Relaxed crystal structures

Nb2O2(Se2O5)(SeO3)2 (Pc), relaxed in r2SCAN:
{"group": "Pc", "cell": {"a": 11.461, "b": 6.724, "c": 7.59, "beta": 108.95}, "sites": [["Nb", "2a", 0, 0.0043, 0], ["Nb", "2a", 0.3496, 0.4932, 0.8893], ["Se", "2a", 0.0126, 0.4442, 0.7393], ["Se", "2a", 0.336, 0.0567, 0.1524], ["Se", "2a", 0.6613, 0.4824, 0.4333], ["Se", "2a", 0.6739, 0.0709, 0.7794], ["O", "2a", 0.0034, 0.0781, 0.2282], ["O", "2a", 0.011, 0.2871, 0.5592], ["O", "2a", 0.168, 0.4784, 0.8323], ["O", "2a", 0.1828, 0.0144, 0.0538], ["O", "2a", 0.3327, 0.2156, 0.3279], ["O", "2a", 0.3552, 0.4212, 0.6647], ["O", "2a", 0.3595, 0.2133, 0.9899], ["O", "2a", 0.5305, 0.4727, 0.5034], ["O", "2a", 0.5879, 0.0995, 0.3288], ["O", "2a", 0.6775, 0.246, 0.964], ["O", "2a", 0.7669, 0.4157, 0.626], ["O", "2a", 0.8205, 0.0212, 0.3891], ["O", "2a", 0.9921, 0.287, 0.9028]]}

Nb2Te4O13 (Pc), relaxed in r2SCAN:
{"group": "Pc", "cell": {"a": 11.487, "b": 6.796, "c": 7.666, "beta": 108.07}, "sites": [["Nb", "2a", 0, 0.0002, 0], ["Nb", "2a", 0.339, 0.4977, 0.8932], ["Te", "2a", -0.0105, 0.4662, 0.7325], ["Te", "2a", 0.3467, 0.0355, 0.1592], ["Te", "2a", 0.654, 0.4546, 0.3961], ["Te", "2a", 0.6751, 0.0686, 0.7378], ["O", "2a", -0.0075, 0.0675, 0.2241], ["O", "2a", 0.0044, 0.291, 0.5478], ["O", "2a", 0.1662, 0.477, 0.8392], ["O", "2a", 0.1725, 0.0211, 0.0483], ["O", "2a", 0.3308, 0.2099, 0.3425], ["O", "2a", 0.3546, 0.4345, 0.6703], ["O", "2a", 0.3628, 0.2175, 0.9822], ["O", "2a", 0.5273, 0.4513, 0.5029], ["O", "2a", 0.5652, 0.1016, 0.297], ["O", "2a", 0.6661, 0.2562, 0.9235], ["O", "2a", 0.774, 0.4079, 0.6204], ["O", "2a", 0.8136, 0.0503, 0.3936], ["O", "2a", 0.9728, 0.2823, 0.9076]]}

Ta2Te4O13 (Pc), relaxed in r2SCAN:
{"group": "Pc", "cell": {"a": 11.542, "b": 6.787, "c": 7.566, "beta": 108.08}, "sites": [["Ta", "2a", 0, -0.0057, 0], ["Ta", "2a", 0.3392, 0.5046, 0.9307], ["Te", "2a", -0.0091, 0.4689, 0.7503], ["Te", "2a", 0.346, 0.0327, 0.1772], ["Te", "2a", 0.6523, 0.4551, 0.4128], ["Te", "2a", 0.6748, 0.0675, 0.7563], ["O", "2a", -0.0077, 0.0644, 0.2421], ["O", "2a", 0.0037, 0.2933, 0.5615], ["O", "2a", 0.1654, 0.4835, 0.853], ["O", "2a", 0.1738, 0.0137, 0.0719], ["O", "2a", 0.3314, 0.2077, 0.3637], ["O", "2a", 0.3542, 0.4363, 0.6882], ["O", "2a", 0.3584, 0.2172, 0.9962], ["O", "2a", 0.5255, 0.4525, 0.5205], ["O", "2a", 0.5679, 0.1066, 0.3178], ["O", "2a", 0.6642, 0.2546, 0.9442], ["O", "2a", 0.7715, 0.4057, 0.6393], ["O", "2a", 0.8149, 0.0459, 0.4148], ["O", "2a", 0.978, 0.2825, 0.9293]]}

Ta2O2(Se2O5)(SeO3)2 (Pc), relaxed in r2SCAN:
{"group": "Pc", "cell": {"a": 11.453, "b": 6.716, "c": 7.47, "beta": 108.76}, "sites": [["Ta", "2a", 0, -0.006, 0], ["Ta", "2a", 0.3485, 0.5016, 0.9371], ["Se", "2a", 0.0114, 0.4465, 0.7655], ["Se", "2a", 0.3366, 0.0538, 0.1814], ["Se", "2a", 0.6598, 0.4833, 0.4598], ["Se", "2a", 0.6738, 0.0695, 0.8047], ["O", "2a", 0.0037, 0.0739, 0.2544], ["O", "2a", 0.0096, 0.2911, 0.5817], ["O", "2a", 0.1664, 0.484, 0.8559], ["O", "2a", 0.1839, 0.0085, 0.088], ["O", "2a", 0.3341, 0.2117, 0.3611], ["O", "2a", 0.3541, 0.4252, 0.6938], ["O", "2a", 0.3556, 0.2136, 1.014], ["O", "2a", 0.5302, 0.4723, 0.5338], ["O", "2a", 0.5873, 0.1013, 0.3538], ["O", "2a", 0.6748, 0.2445, 0.991], ["O", "2a", 0.7663, 0.4171, 0.6546], ["O", "2a", 0.82, 0.0216, 0.4199], ["O", "2a", 0.9942, 0.2858, 0.9332]]}

Nb2O2(S2O5)(SO3)2 (Pc), relaxed in r2SCAN:
{"group": "Pc", "cell": {"a": 11.285, "b": 6.695, "c": 7.529, "beta": 108.92}, "sites": [["Nb", "2a", 0, 0.0125, 0], ["Nb", "2a", 0.3525, 0.4865, 0.8749], ["S", "2a", 0.0236, 0.423, 0.7348], ["S", "2a", 0.3292, 0.0772, 0.1413], ["S", "2a", 0.6632, 0.5158, 0.4435], ["S", "2a", 0.6772, 0.0755, 0.8113], ["O", "2a", 0.0073, 0.0856, 0.2309], ["O", "2a", 0.0159, 0.2783, 0.5691], ["O", "2a", 0.1626, 0.4743, 0.8118], ["O", "2a", 0.1914, 0.0211, 0.0624], ["O", "2a", 0.3341, 0.2233, 0.3047], ["O", "2a", 0.3508, 0.4135, 0.6463], ["O", "2a", 0.351, 0.2116, 0.9885], ["O", "2a", 0.5338, 0.5028, 0.4874], ["O", "2a", 0.6037, 0.0877, 0.3467], ["O", "2a", 0.6856, 0.2357, 0.9889], ["O", "2a", 0.7572, 0.4277, 0.6031], ["O", "2a", 0.8195, -0.0047, 0.3904], ["O", "2a", 1.003, 0.2883, 0.8882]]}

Ta2O2(Se2O5)(SeO3)2 (Pc), relaxed in r2SCANh:
{"group": "Pc", "cell": {"a": 11.425, "b": 6.699, "c": 7.451, "beta": 108.75}, "sites": [["Ta", "2a", 0, -0.0055, 0], ["Ta", "2a", 0.3481, 0.5015, 0.9363], ["Se", "2a", 0.0115, 0.4464, 0.7646], ["Se", "2a", 0.3362, 0.054, 0.1805], ["Se", "2a", 0.6595, 0.4842, 0.4592], ["Se", "2a", 0.6738, 0.0703, 0.805], ["O", "2a", 0.0038, 0.0742, 0.2542], ["O", "2a", 0.0093, 0.2907, 0.5817], ["O", "2a", 0.166, 0.4841, 0.8538], ["O", "2a", 0.184, 0.0086, 0.0881], ["O", "2a", 0.3341, 0.2119, 0.3594], ["O", "2a", 0.3536, 0.4249, 0.6922], ["O", "2a", 0.3547, 0.2136, 0.0134], ["O", "2a", 0.5299, 0.474, 0.5318], ["O", "2a", 0.5881, 0.1005, 0.3547], ["O", "2a", 0.6751, 0.2452, 0.9901], ["O", "2a", 0.7656, 0.4178, 0.6536], ["O", "2a", 0.82, 0.0192, 0.4189], ["O", "2a", 0.9951, 0.2861, 0.9322]]}
